Relaxed structures: Sr3Au on amorphous Al2O3

The learned potential PET-MAD made the oxide and the electrode by melting and quenching. DFT then relaxed the atoms toward forces of 0.1 eV/Å.

A periodic stack of oxide and electrode (Al58Au7O87Sr19), relaxed in r2SCAN:
171
Lattice="10.5 0 0 0 10.5 0 0 0 26.3536" pbc="T T T"
Al 2.343 6.437 0.001
O 8.821 2.604 0.111
Al 1.46 3.176 0.336
O 0.684 6.89 0.284
O 8.753 8.536 0.45
O 3.242 2.615 0.527
O 8.934 5.997 0.482
O 6.346 6.924 0.531
Al 4.595 1.453 0.585
Al 8.439 10.351 0.568
O 0.928 1.554 1.101
O 0.03 4.073 1.102
Al 5 5.99 1.212
O 2.178 9.489 1.279
O 3.362 6.468 1.52
Al 7.453 7.914 1.497
Al 10.359 5.79 1.657
O 7.026 9.589 1.77
O 9.125 0.795 1.909
Al 9.206 2.619 1.887
O 5.492 1.369 2.113
O 7.681 3.438 2.498
O 5.706 5.138 2.54
Al 0.349 0.852 2.699
O 1.005 6.315 2.928
Al 2.022 9.437 2.976
Al 6.297 10.492 3.028
Al 7.532 5.205 3.126
O 9.277 5.462 3.149
O 7.328 7.149 3.105
Al 6.293 2.578 3.203
Al 2.7 6.637 3.162
O 0.236 9.62 3.312
O 10.283 2.435 3.393
O 2.119 0.662 3.512
O 2.891 8.212 3.773
O 6.998 1.215 4.119
O 3.223 5.228 4.109
O 4.971 3.187 4.203
Al 5.042 4.99 4.206
Al 10.418 6.104 4.348
O 5.733 9.372 4.29
Al 6.532 7.771 4.568
O 6.933 4.786 4.759
O 5.154 6.688 4.841
Al 10.309 9.261 5.012
Al 10.452 2.943 5.076
O 10.147 7.543 5.217
Al 2.232 0.754 5.258
O 0.626 4.669 5.252
O 9.173 10.465 5.62
O 3.994 0.939 5.734
Al 2.385 4.931 5.674
Al 7.766 1.084 5.752
O 8.829 2.703 5.842
O 1.158 1.97 5.872
Al 4.685 2.616 5.872
O 1.434 9.715 5.87
Al 5.106 10.014 5.903
Al 7.532 3.902 6.206
O 7.192 7.842 6.197
O 2.614 6.574 6.428
Al 4.33 7.037 6.361
O 6.338 2.626 6.492
O 3.554 3.851 6.454
O 4.058 8.765 6.597
O 6.641 10.422 6.685
Al 2.177 8.457 7.024
O 7.97 5.141 7.339
Al 6.96 6.559 7.444
O 5.253 6.203 7.568
Al 7.792 9.155 7.634
Sr 0.115 0.653 7.789
O 7.518 7.63 8.714
Sr 3.829 4.744 8.847
Sr 9.85 6.123 8.831
Au 1.335 8.467 9.376
Sr 3.762 10.068 10.143
Sr 7.376 2.75 10.931
Sr 6.68 7.193 11
Sr 9.855 9.792 11.418
Sr 1.539 2.964 11.515
Au 9.291 5.071 11.852
Au 4.54 1.763 12.058
Sr 1.727 6.861 12.202
Sr 4.817 4.443 13.528
Sr 6.549 0.002 14.022
Au 4.468 7.694 14.101
Sr 2.75 0.059 14.302
Sr 9.774 2.685 14.347
Sr 8.221 6.257 14.534
Au 2.249 3.307 14.794
Au 6.985 3.026 15.37
Sr 2.042 6.203 16.162
Sr 9.651 9.543 17.025
Sr 5.519 8.139 17.126
Au 6.941 0.563 17.27
Sr 4.546 2.694 17.257
Sr 8.31 3.207 18.19
O 4.72 6.001 18.443
O 1.968 6.896 18.516
O 9.689 7.98 18.933
O 5.882 3.701 19.039
Al 6.219 5.54 19.361
Al 3.408 6.494 19.449
O 7.998 5.266 19.485
O 6.617 7.42 19.467
Al 0.614 7.185 19.601
Al 6.831 0.489 19.809
Al 8.279 8.003 19.977
O 0.18 5.53 20.353
O 4.057 7.784 20.534
O 7.561 9.518 20.462
Al 5.729 8.553 20.629
Al 5.772 3.246 20.704
O 5.202 10.291 20.678
Al 8.998 5.375 20.891
O 2.776 5.659 20.912
O 7.095 2.033 21.015
O 1.184 8.038 21.054
O 5.864 4.979 21.219
O 8.96 7.147 21.481
O 4.485 2.422 21.699
Al 1.286 5.178 21.695
O 8.991 3.997 21.931
Al 2.762 7.344 21.859
Al 4.339 0.545 21.952
O 6.31 7.781 22.102
O 2.609 0.923 22.421
Al 8.151 2.56 22.37
O 1.333 3.56 22.453
Al 5.685 6.16 22.481
Al 10.416 7.722 22.537
Al 2.851 2.703 22.551
O 1.202 6.491 22.905
O 3.125 8.858 22.954
O 0.16 9.536 23.027
O 4.077 6.512 23.081
O 9.495 1.674 23.195
Al 1.851 10.043 23.272
O 5.154 0.616 23.54
Al 7.383 7.985 23.558
O 7.018 2.642 23.745
Al 0.057 3.134 23.728
O 7.691 9.777 23.695
Al 5.295 2.351 23.833
Al 9.306 10.461 23.815
O 3.779 3.278 23.948
O 6.794 6.206 23.887
O 9.201 7.601 24.12
Al 4.169 7.919 24.091
O 9.901 4.472 24.545
O 5.755 8.489 24.571
Al 6.11 10.198 24.787
O 1.954 10.297 25.03
O 1.023 2.37 25.052
O 9.733 0.05 25.54
Al 6.492 5.731 25.511
O 3.183 7.798 25.54
Al 7.258 2.504 25.614
O 5.398 2.511 25.691
Al 3.818 3.813 25.659
O 7.327 4.296 25.822
Al 9.646 7.345 25.826
O 7.15 0.664 25.886
Al 0.755 0.809 25.876
Al 9.113 4.349 26.045
O 2.28 4.708 25.988
O 4.835 5.22 25.966
O 4.541 10.385 26.128
Al 3.032 9.469 26.196

A periodic stack of oxide and electrode (Al58Au7O87Sr19), relaxed in r2SCAN:
171
Lattice="10.5 0 0 0 10.5 0 0 0 26.3161" pbc="T T T"
O 9.682 1.194 0.09
O 2.091 1.895 0.423
O 6.907 2.746 0.369
O 6.585 7.813 0.655
Al 8.011 1.442 0.875
O 1.926 9.945 0.91
Al 1.852 8.111 0.992
Al 0.057 10.156 1.037
O 4.842 3.823 1.198
Al 6.63 4.436 1.224
O 3.785 8.127 1.186
O 10.45 3.39 1.276
Al 1.09 4.906 1.414
O 0.107 8.495 1.76
Al 2.153 0.956 1.903
O 1.81 6.588 1.921
O 10.023 5.572 2.178
O 6.163 5.85 2.344
Al 6.88 7.446 2.418
O 8.317 1.023 2.503
Al 9.354 3.982 2.485
O 0.517 0.707 2.582
Al 3.798 3.537 2.603
O 7.617 4.005 2.631
O 2.274 4.343 2.628
Al 10.173 7.192 2.839
Al 4.071 8.315 2.918
O 3.375 1.78 2.998
O 5.806 8.607 3.233
O 8.436 7.522 3.309
Al 9.647 1.271 3.573
Al 2.185 5.886 3.64
O 3.358 9.68 3.845
Al 6.408 4.788 3.891
O 3.68 6.895 3.95
O 9.695 3.046 3.954
O 4.673 4.189 4.018
O 0.785 6.905 4.216
Al 3.904 0.94 4.495
O 5.683 0.617 4.72
Al 6.024 9.393 4.836
O 6.487 6.355 4.902
O 7.087 3.546 5.117
O 2.058 4.732 5.103
Al 8.18 7.132 5.12
O 9.448 0.573 5.216
O 9.011 5.575 5.232
Al 8.837 3.894 5.295
Al 4.822 6.753 5.368
O 7.499 8.901 5.579
Al 3.053 9.197 5.615
Al 6.239 2.094 5.69
Al 3.65 4.082 5.73
O 4.747 8.515 5.802
O 4.483 2.446 5.865
O 2.978 0.435 5.969
Al 0.626 7.049 5.972
O 9.634 7.953 6.055
Al 9.045 9.579 6.178
O 2.004 8.085 6.381
Al 1.036 4.139 6.505
O 4.261 5.563 6.486
O 9.918 3.156 6.57
Al 9.125 1.53 6.789
O 7.361 1.579 6.903
O 2.443 3.216 7.023
O 0.733 5.745 7.214
Al 3.357 1.644 7.347
O 9.337 0.01 7.678
Sr 2.967 6.72 8.23
Sr 6.571 0.128 8.899
Sr 9.988 5.911 9.474
Sr 10.393 0.007 9.912
Sr 3.289 2.836 10.594
Sr 5.879 6.295 10.745
Au 8.231 8.352 10.726
Au 2.407 5.995 11.319
Sr 3.437 9.343 11.716
Au 8.51 5.809 12.232
Sr 7.121 2.842 12.464
Au 1.177 0.841 12.748
Sr 0.468 3.927 12.891
Sr 0.145 8.128 13.13
Sr 6.919 9.261 13.456
Sr 3.822 5.801 14.268
Sr 3.434 1.365 14.878
Au 4.042 8.811 14.943
Sr 8.062 5.764 15.292
Sr 9.669 1.134 15.456
Au 8.965 8.7 15.836
Au 3.516 6.284 17.207
Sr 1.549 8.746 17.255
Sr 0.957 4.295 17.456
Sr 5.933 8.791 17.625
Sr 5.626 3.593 17.758
Al 2.67 1.312 18.427
O 7.06 1.98 19.186
O 1.847 10.382 19.158
O 4.207 1.94 19.335
O 7.73 8.474 19.271
O 1.873 2.663 19.537
O 9.832 3.771 19.626
O 9.619 0.955 19.686
O 4.639 4.497 19.811
Al 8.574 9.915 19.848
O 5.22 10 19.818
Al 8.64 2.459 19.853
Al 5.676 1.19 20.009
Al 0.559 0.052 20.283
Al 3.441 3.297 20.271
Al 7.301 7.256 20.419
O 5.442 7.352 20.475
Al 0.783 3.626 20.568
O 10.037 9.126 20.653
O 7.133 5.469 20.818
O 2.122 4.755 20.891
Al 5.33 5.629 20.866
Al 4.675 8.886 21.024
O 8.013 10.364 21.531
O 8.232 2.801 21.614
O 5.877 1.672 21.682
O 0.985 0.356 22.017
Al 8.034 4.519 22.038
O 7.912 7.712 21.997
O 3.128 8.971 22.016
O 3.683 3.12 22.078
O 0.521 3.087 22.248
Al 9.134 9.02 22.276
Al 3.047 4.744 22.384
Al 7.539 1.313 22.509
O 4.618 5.602 22.526
O 5.482 9.14 22.596
Al 1.603 9.385 22.829
O 9.442 5.208 22.866
Al 0.279 1.567 23.103
Al 4.917 2.215 23.101
O 0.145 8.45 23.203
Al 6.833 8.298 23.284
Al 0.352 4.379 23.451
O 9.161 1.076 23.597
O 7.132 4.634 23.584
O 1.92 5.238 23.642
Al 4.026 9.645 23.568
O 3.874 0.931 23.703
O 6.441 1.348 23.993
O 8.155 9.22 23.96
Al 5.498 5.341 24.128
O 6.413 7.013 24.427
O 2.372 9.725 24.394
O 1.245 1.823 24.527
O 4.887 3.608 24.518
Al 8.601 4.933 24.651
O 9.971 3.791 24.894
Al 10.464 7.914 24.911
Al 8.858 0.02 25.046
O 9.178 6.698 25.131
O 5.017 9.241 25.085
Al 2.713 0.941 25.209
Al 5.868 0.304 25.32
Al 2.44 5.847 25.276
O 4.19 6.283 25.31
O 1.495 7.341 25.656
Al 7.573 6.979 25.798
O 10.052 9.389 25.751
O 4.536 1.194 26.112
Al 0.531 2.686 26.053
Al 5.183 2.817 26.096
O 7.432 5.239 26.143
Al 4.897 7.788 26.13
O 7.401 0.12 26.157
O 1.723 4.554 26.15

A periodic stack of oxide and electrode (Al58Au7O87Sr19), relaxed in r2SCAN:
171
Lattice="10.5 0 0 0 10.5 0 0 0 26.9016" pbc="T T T"
O 8.42 8.187 0.077
O 0.69 0.556 0.302
O 6.145 10.403 0.348
O 5.81 7.268 0.435
O 8.342 1.742 0.501
Al 6.545 5.713 0.665
Al 6.74 8.724 0.66
Al 9.503 6.981 0.821
Al 9.883 1.309 1.2
Al 3.492 5.869 1.25
Al 2.183 1.238 1.308
O 5.038 4.842 1.345
Al 2.022 8.564 1.481
O 8.068 6.13 1.665
Al 7.196 0.743 1.764
O 0.531 7.485 1.754
O 3.193 2.573 2.015
O 6.104 2.035 2.239
O 3.311 7.477 2.196
Al 4.87 3.216 2.265
O 2.253 5.061 2.328
O 7.097 9.393 2.29
O 2.357 10.166 2.261
O 0.709 1.921 2.391
O 8.971 0.69 2.612
Al 1.102 6.241 3.015
O 10.08 5.412 3.317
Al 8.332 5.768 3.338
Al 2.463 3.453 3.412
Al 10.224 1.158 3.735
O 4.239 3.925 3.842
Al 7.064 8.793 3.929
Al 2.426 0.045 4.002
Al 3.717 7.646 4.019
O 7.989 4.232 4.193
O 8.209 7.336 4.176
O 5.597 7.797 4.22
O 1.786 7.196 4.344
O 2.872 1.68 4.476
O 0.717 10.414 4.595
O 1.371 4.154 4.719
Al 9.956 4.258 4.701
O 3.485 9.33 4.698
O 9.962 2.44 4.865
O 7.343 10.154 4.969
Al 4.378 4.729 5.384
O 3.967 6.421 5.377
O 5.774 2.168 5.644
Al 7.035 3.562 5.566
Al 3.993 1.951 5.832
Al 5.667 7.034 5.883
Al 8.776 7.07 5.855
O 6.023 5.025 5.957
O 9.408 5.418 6.005
Al 1.381 7.23 6.095
O 10.217 8.046 6.138
Al 6.989 0.825 6.176
Al 0.405 9.687 6.235
O 3.44 3.597 6.417
O 8.042 2.341 6.513
Al 1.729 4.177 6.496
Al 3.66 9.417 6.518
Al 9.825 2.088 6.619
O 7.259 7.48 6.654
O 1.962 8.855 6.759
O 3.889 0.597 6.939
O 4.97 8.339 7.009
O 10.098 0.434 7.118
O 1.548 5.819 7.072
O 0.454 3.249 7.263
O 6.836 10.432 7.703
Al 6.572 8.627 8
Sr 9.817 5.136 8.5
Sr 5.158 1.062 9.182
Sr 8.95 0.185 9.393
Sr 5.684 5.361 9.814
Au 8.064 7.64 9.912
Au 7.8 3.117 10.142
Sr 2.018 7.811 10.626
Sr 2.01 3.047 11.026
Au 9.703 2.154 11.974
Sr 6.098 8.564 12.041
Sr 9.173 5.624 12.358
Sr 6.573 2.386 13.046
Sr 9.755 9.64 13.358
Sr 3.269 10.468 13.781
Sr 3.105 6.078 14.368
Sr 0.608 3.146 14.585
Au 6.358 10.216 14.737
Au 10.477 6.653 15.173
Au 4.419 8.428 16.089
Sr 7.615 7.678 16.163
Sr 8.558 1.16 16.547
Au 2.984 3.581 16.515
Sr 1.354 8.777 17.174
Sr 4.66 0.942 17.269
Sr 0.263 5.01 17.962
Sr 4.739 5.535 18.12
O 8.963 0.93 18.863
Al 8.239 9.744 19.236
O 10.038 9.068 19.654
O 2.267 9.246 19.665
O 9.387 5.932 19.833
O 6.543 5.854 19.906
Al 8.044 1.908 19.965
O 6.81 3.237 20.033
O 3.199 6.232 20.025
O 4.566 1.09 20.133
O 1.198 1.424 20.299
O 5.039 8.557 20.285
Al 0.845 10.056 20.331
Al 7.984 4.823 20.358
Al 3.274 7.996 20.375
O 7.17 0.402 20.468
O 9.203 3.189 20.502
Al 9.5 7.574 20.526
O 3.517 3.359 20.565
Al 2.924 1.63 20.686
Al 5.261 2.75 20.667
Al 6.381 7.395 20.687
O 7.883 8.278 20.678
Al 5.59 10.218 20.821
Al 2.777 4.912 21.137
Al 0.274 2.792 21.154
O 1.006 4.479 21.394
O 0.042 7.222 22.019
O 8.339 5.322 22.12
O 2.923 7.828 22.125
O 0.742 9.814 22.06
Al 10.18 5.501 22.317
O 2.907 1.09 22.373
O 5.35 2.551 22.416
O 5.921 7.074 22.414
O 5.276 10.183 22.536
O 3.711 5.166 22.684
O 0.28 2.165 22.793
Al 4.197 6.881 22.986
Al 1.318 8.258 22.996
Al 1.377 0.571 23.175
Al 4.462 1.193 23.312
Al 7.139 6.029 23.294
Al 4.8 3.899 23.504
O 6.066 4.907 24.007
O 10.417 4.901 23.99
Al 5.475 9.287 24.104
O 1.93 9.556 24.178
O 3.789 2.697 24.308
Al 0.144 3.018 24.398
O 1.661 6.965 24.375
O 8.308 6.604 24.525
O 4.324 7.88 24.469
O 7.029 9.005 24.689
O 4.696 0.215 24.809
O 1.199 1.351 24.844
O 10.024 9.209 25.071
O 9.059 3.241 25.193
Al 8.531 8.354 25.169
Al 8.954 5.111 25.36
Al 2.568 2.367 25.485
O 1.492 3.772 25.519
Al 1.241 5.577 25.48
Al 2.836 7.773 25.468
Al 0.945 10.024 25.68
O 6.037 2.387 25.946
Al 7.629 2.896 26.25
Al 5.109 0.999 26.329
O 10.194 5.902 26.445
O 7.545 4.696 26.5
O 2.737 6.219 26.537
O 3.309 1.371 26.746
O 2.122 8.887 26.657

A periodic stack of oxide and electrode (Al58Au7O87Sr19), relaxed in r2SCAN:
171
Lattice="10.5 0 0 0 10.5 0 0 0 26.5758" pbc="T T T"
O 8.851 5.364 0.146
O 8.158 10.446 0.065
Al 7.494 6.524 0.158
O 5.685 6.336 0.292
O 5.131 2.736 0.546
Al 5.006 4.674 0.487
O 3.215 4.836 0.939
O 3.719 8.058 1.11
O 4.516 0.188 1.178
Al 6.779 2.662 1.157
Al 2.933 9.714 1.191
Al 0.698 1.665 1.316
Al 2.096 7.148 1.328
O 0.623 5.857 1.485
O 7.288 7.638 1.521
O 6.475 4.32 1.703
Al 5.412 7.602 1.666
Al 8.511 0.136 1.78
O 2.103 0.694 1.873
O 1.445 3.077 1.925
O 1.467 8.713 1.986
O 7.013 1.165 2.183
O 9.782 1.317 2.368
O 9.235 9.177 2.447
Al 2.157 4.633 2.459
Al 5.466 0.337 2.652
O 5.683 9.089 2.836
O 2.633 6.376 2.905
Al 8.33 7.725 2.917
Al 2.732 1.975 3.05
Al 10.132 5.689 3.033
O 8.338 5.774 3.116
O 5.366 6.465 3.134
Al 6.63 5.138 3.252
O 3.357 3.635 3.385
Al 0.446 8.848 3.474
O 4.326 1.205 3.701
O 0.79 4.743 3.923
O 10.009 7.301 3.938
Al 10.264 1.315 4.085
Al 3.854 6.655 4.115
O 1.496 1.649 4.339
O 5.979 4.21 4.538
O 7.617 8.046 4.549
Al 6.022 8.793 4.562
O 10.244 10.124 4.583
Al 4.319 3.938 4.844
O 1.715 8.453 4.874
O 6.264 0.013 4.959
O 4.398 8.148 5.008
O 9.115 1.891 5.344
O 3.32 5.391 5.342
Al 4.843 1.231 5.546
Al 1.531 4.777 5.525
Al 8.921 7.328 5.529
Al 3.121 9.093 5.788
Al 7.521 0.992 5.909
O 3.718 2.662 5.884
Al 2.144 1.727 6.031
O 3.37 0.275 6.117
O 1.128 3.266 6.391
Al 1.148 7.67 6.433
Al 9.978 10.1 6.354
O 8.425 6.009 6.473
O 6.188 1.876 6.56
O 0.973 5.987 6.625
O 10.015 8.33 6.566
O 0.657 0.847 6.931
Al 10.104 2.405 6.864
O 8.388 10.425 6.988
Al 6.784 6.042 7.204
O 2.523 8.358 7.284
O 9.101 3.07 8.037
Sr 3.683 6.194 8.144
Sr 9.773 5.33 8.521
Sr 6.766 2.791 8.741
Sr 7.572 9.07 9.039
Sr 2.216 9.947 9.27
Au 6.481 5.988 9.654
Au 1.574 6.92 10.312
Au 5.169 10.478 10.357
Sr 1.738 4.259 11.897
Sr 4.382 7.681 11.898
Au 7.341 10.115 12.151
Sr 9.987 7.918 12.329
Sr 7.215 4.766 12.44
Sr 4.466 1.223 13.014
Sr 9.932 1.043 13.458
Au 1.897 6.634 13.816
Sr 7.118 8.776 15.03
Sr 3.912 4.918 15.322
Sr 2.437 8.903 15.731
Sr 7.097 2.454 15.938
Sr 10.195 5.797 16.076
Au 9.838 9.164 16.564
Sr 0.879 1.589 17.343
Au 4.817 3.423 17.696
Sr 6.768 6.003 18.396
O 9.524 5.985 18.589
Al 9.747 7.79 18.743
Sr 7.778 10.359 18.937
O 2.615 0.432 19.152
Al 3.59 1.93 19.343
O 10.395 0.653 19.477
O 8.25 8.016 19.764
O 0.694 8.393 19.887
Al 1.259 10.122 19.901
Al 9.55 4.991 20.055
O 7.656 4.503 20.172
O 10.449 3.436 20.294
O 7.993 1.845 20.367
Al 9.713 1.86 20.524
O 5.114 2.458 20.511
O 0.95 5.735 20.527
O 2.609 2.777 20.74
O 5.978 6.821 20.774
Al 6.784 2.955 21.024
Al 1.536 4.154 21.047
Al 1.459 7.301 21.071
Al 7.266 8.145 21.211
O 3.213 7.806 21.29
O 3.478 5.079 21.414
Al 4.074 3.445 21.537
O 7.27 9.814 21.53
Al 7.333 5.606 21.64
O 9.144 5.596 21.713
Al 4.444 6.511 21.704
O 1.673 10.11 21.702
O 9.707 0.975 22.115
O 6.232 4.343 22.213
Al 3.175 9.315 22.241
Al 7.964 0.574 22.489
O 6.74 1.824 22.637
O 0.926 4.288 22.749
O 7.471 7.171 22.688
O 4.314 10.477 22.838
Al 0.625 0.359 22.926
Al 10.383 5.767 22.915
O 0.873 7.264 22.859
O 4.367 3.019 23.228
Al 5.176 1.454 23.341
O 5.019 6.338 23.403
O 1.276 1.728 23.853
Al 5.324 4.569 23.878
O 3.09 8.553 23.862
O 8.225 0.164 24.238
Al 0.502 3.33 24.161
Al 6.512 7.087 24.185
O 0.763 9.8 24.346
Al 1.452 8.124 24.413
O 9.328 2.857 24.478
O 9.773 5.436 24.507
Al 4.303 9.677 24.622
O 6.907 5.096 24.738
O 5.855 8.803 24.715
O 5.108 0.822 25.01
Al 8.424 4.258 25.276
Al 7.494 9.411 25.319
Al 1.586 0.751 25.35
O 4.318 4.442 25.357
O 7.835 7.651 25.399
Al 8.847 1.382 25.546
O 1.133 4.231 25.613
O 1.254 7.157 25.929
O 2.905 10.116 25.925
O 2.714 2.112 26.044
Al 2.783 3.885 26.06
Al 0.121 5.715 26.171
O 0.098 1.199 26.302
O 7.913 2.712 26.397
Al 4.273 1.365 26.455

A periodic stack of oxide and electrode (Al58Au7O87Sr19), relaxed in r2SCAN:
171
Lattice="10.5 0 0 0 10.5 0 0 0 25.6732" pbc="T T T"
O 7.866 8.55 0.127
Al 10.18 3.428 0.413
O 7.239 5.97 0.679
Al 0.261 6.486 0.77
O 1.958 6.433 1.043
O 9.284 1.99 1.092
O 1.513 3.35 1.214
O 4.244 4.747 1.208
O 4.601 1.783 1.26
Al 7.451 1.853 1.257
O 6.722 3.515 1.256
O 6.834 0.209 1.4
O 10.038 4.99 1.401
O 2.692 9.46 1.357
Al 5.067 10.428 1.507
Al 10.121 0.47 1.58
O 0.176 7.954 1.827
Al 7.462 9.108 1.825
Al 5.098 3.325 1.947
O 5.685 8.645 1.961
O 1.13 1.052 2.2
Al 2.937 5.5 2.156
Al 1.974 8.09 2.212
Al 7.304 6.049 2.456
O 9.027 9.943 2.658
O 8.048 7.623 2.768
O 3.292 7.1 2.931
Al 2.518 0.195 2.984
Al 1.563 2.771 2.959
O 7.572 1.932 3.079
O 4.321 0.011 3.183
Al 9.826 4.77 3.157
Al 4.899 7.715 3.225
O 8.09 4.71 3.323
Al 9.676 8.053 3.308
O 5.807 6.198 3.364
O 2.45 4.428 3.507
O 5.465 3.553 3.668
O 1.674 9.274 3.704
O 0.016 3.281 3.792
O 10.236 6.317 3.822
O 2.35 1.653 4.146
Al 8.269 0.701 4.156
Al 7.293 3.325 4.205
Al 5.376 5.045 4.656
Al 5.214 10.195 4.712
O 9.999 0.578 4.802
O 4.922 8.438 4.828
O 6.982 10.22 4.8
O 10.094 8.39 5.117
Al 0.73 9.808 5.135
O 8.303 2.348 5.338
Al 10.051 2.311 5.276
Al 2.608 4.8 5.355
O 4.047 5.875 5.457
Al 10.349 6.579 5.579
O 6.668 4.417 5.657
Al 2.373 1.852 5.944
O 4.411 0.524 6.03
O 3.291 3.356 6.091
O 1.23 5.628 6.056
O 1.837 0.033 6.328
Al 4.656 7.389 6.281
O 0.721 2.503 6.523
O 8.939 6.191 6.511
Sr 7.937 8.647 6.695
O 6.266 6.91 6.753
Sr 5.587 2.431 7.117
Al 7.343 5.482 7.066
O 3.641 8.376 7.289
Al 3.424 10.143 7.27
Sr 0.29 4.62 8.205
Sr 0.227 0.91 8.639
Au 7.763 4.015 9.132
Au 3.353 0.94 9.385
Sr 2.645 8.068 9.553
Sr 4.876 4.265 10.376
Au 1.862 3.053 10.541
Sr 6.228 10.357 10.556
Sr 8.063 6.623 11.041
Au 9.569 9.918 11.168
Au 4.863 7.373 11.572
Sr 9.192 2.669 11.983
Sr 2.103 0.494 12.396
Sr 2.117 5.54 12.72
Au 5.807 5.39 13.251
Sr 9.646 8.933 14.017
Sr 5.225 2.427 14.128
Sr 5.226 8.513 14.51
Sr 7.914 5.22 15.589
Sr 1.116 3.461 16.412
Au 5.008 0.372 16.742
Sr 8.131 0.986 16.935
Sr 2.251 9.77 17.603
Sr 5.089 3.308 18.217
O 2.598 3.823 18.413
Al 8.784 4.144 18.682
O 7.1 4.867 18.79
O 7.415 10.12 18.892
Al 5.502 9.41 18.98
Al 1.869 2.197 19.128
O 3.873 8.733 19.206
O 8.374 2.294 19.266
O 6.475 7.725 19.3
O 9.655 8.113 19.252
Al 2.68 5.223 19.439
O 0.355 3.128 19.509
O 4.393 5.575 19.487
Al 6.091 6.008 19.639
O 1.797 6.818 19.56
Al 8.042 8.584 19.554
O 0.719 0.692 19.907
O 9.773 5.351 20.044
Al 7.118 1.054 20.066
Al 0.052 6.948 20.133
Al 9.818 1.775 20.292
O 5.846 2.292 20.387
Al 3.022 7.871 20.417
O 5.735 10.26 20.685
O 2.914 1.743 20.81
O 8.621 0.606 21.072
Al 0.243 4.225 21.055
O 2.015 4.662 21.087
Al 1.81 0.412 21.227
O 2.158 9.163 21.271
O 7.931 8.444 21.38
Al 4.494 2.174 21.494
O 6.453 5.82 21.484
O 10.207 2.704 21.797
O 3.532 6.891 21.828
O 0.268 7.345 21.968
O 4.556 3.892 22.089
Al 3.269 5.15 22.201
Al 6.794 7.394 22.217
Al 8.575 9.851 22.263
Al 5.568 10.105 22.415
Al 6.267 4.314 22.491
O 7.553 3.116 22.706
O 9.991 4.937 22.744
Al 1.107 8.832 22.723
O 1.03 0.195 22.8
O 5.387 8.374 22.806
O 4.816 1.161 22.993
Al 9.664 6.577 23.221
O 7.151 10.409 23.157
Al 9.432 3.301 23.298
O 9.723 9.086 23.368
Al 7.494 1.572 23.634
O 7.809 6.91 23.622
Al 3.912 7.422 23.586
O 9.208 1.466 23.832
O 3.22 5.641 23.896
O 2.524 8.606 24.02
Al 0.36 0.951 24.277
O 6.017 4.635 24.276
O 0.612 2.843 24.593
O 3.792 3.127 24.827
Al 4.848 1.609 24.936
O 10.177 7.098 24.909
O 8.848 3.954 24.963
Al 4.392 4.981 25.039
O 5.053 6.948 24.953
O 2.085 0.902 25.065
O 6.624 1.896 25.092
Al 9.463 8.776 25.08
Al 6.806 7.224 25.155
Al 2.876 9.845 25.309
Al 2.214 2.633 25.413
O 4.573 10.343 25.385
Al 7.259 4.379 25.505
O 10.309 10.211 25.652
